Relaxed structures: In0.3125Ga0.6875As0.375Sb0.625/Al0.75Ga0.25Sb on InAs(001)

Each layer is strained to the substrate's lattice, and an alloy is one quasirandom cell.

A superlattice of the two layers (Al19As11Ga23In6Sb37), relaxed in r2SCAN:
96
Lattice="8.6069 0 0 0 8.6069 0 0 0 36.8191" pbc="T T T"
Ga 4.208 0.05 0.729
Ga 4.204 4.248 0.745
Ga 0.098 0.024 0.763
Ga 0.088 4.276 0.82
Sb 6.437 0.024 2.196
As 2.169 0.103 2.16
As 2.185 4.192 2.204
Sb 6.407 4.279 2.251
In 2.237 6.47 3.615
Ga 2.178 2.124 3.658
Ga 6.332 6.481 3.705
Ga 6.433 2.124 3.795
As 0.023 2.142 5.043
As 4.288 2.054 5.137
Sb 8.505 6.45 5.153
As 4.379 6.552 5.188
Ga 4.335 0.005 6.617
In 4.338 4.295 6.617
In 8.577 0.123 6.735
In 8.567 4.165 6.734
Sb 2.276 8.555 8.267
Sb 6.331 0.048 8.403
Sb 2.184 4.366 8.361
Sb 6.41 4.255 8.504
Ga 2.176 6.486 9.892
In 2.27 2.13 9.988
Ga 6.434 6.48 9.957
Ga 6.311 2.126 10.069
Sb 8.535 2.129 11.528
Sb 0.04 6.482 11.477
Sb 4.269 6.461 11.511
As 4.357 2.145 11.576
Ga 4.245 0.11 12.988
Ga 4.246 4.193 12.976
Ga 0.075 4.299 13.032
Ga 0.08 0.006 13.077
As 2.192 0.121 14.411
As 2.182 4.183 14.388
Sb 6.431 0.009 14.523
Sb 6.438 4.297 14.504
In 2.26 6.448 15.81
Ga 2.173 2.158 15.893
Ga 6.33 6.451 16.016
Ga 6.464 2.159 16.065
As 0.05 2.152 17.353
As 4.281 2.162 17.359
Sb 8.562 6.456 17.419
As 4.341 6.449 17.461
Al 4.302 0.029 18.732
Al 0.022 0.126 18.815
Al 0.021 4.178 18.807
Ga 4.3 4.277 18.774
Sb 6.441 0.041 20.335
Sb 6.448 4.266 20.343
Sb 2.185 0.021 20.356
Sb 2.176 4.285 20.364
Al 2.186 2.149 21.945
Al 6.432 2.149 21.95
Al 2.163 6.46 21.909
Al 6.454 6.46 21.876
Sb 0.006 2.152 23.48
Sb 4.307 2.152 23.54
Sb 4.317 6.456 23.487
Sb 8.602 6.457 23.465
Al 0.001 0 25.049
Al 0.001 4.306 25.044
Ga 4.309 4.313 25.067
Ga 4.309 8.598 25.068
Sb 6.452 0.004 26.623
Sb 2.157 4.309 26.617
Sb 6.455 4.302 26.619
Sb 2.16 8.603 26.621
Al 2.159 2.155 28.188
Ga 6.444 2.156 28.179
Al 2.16 6.453 28.193
Al 6.447 6.454 28.185
Sb 8.591 2.15 29.743
Sb 8.6 6.457 29.741
Sb 4.317 2.155 29.765
Sb 4.31 6.452 29.768
Ga 4.316 4.304 31.325
Al 8.589 4.309 31.307
Al 4.318 8.604 31.339
Al 8.59 8.601 31.315
Sb 2.148 4.31 32.852
Sb 6.454 4.32 32.909
Sb 2.14 8.599 32.871
Sb 6.464 8.588 32.928
Al 2.13 2.159 34.408
Al 2.15 6.446 34.442
Al 6.466 2.157 34.464
Al 6.454 6.446 34.536
Sb 0.021 2.167 36.025
Sb 4.271 2.155 35.959
Sb 0.045 6.438 36.076
Sb 4.256 6.448 36.062
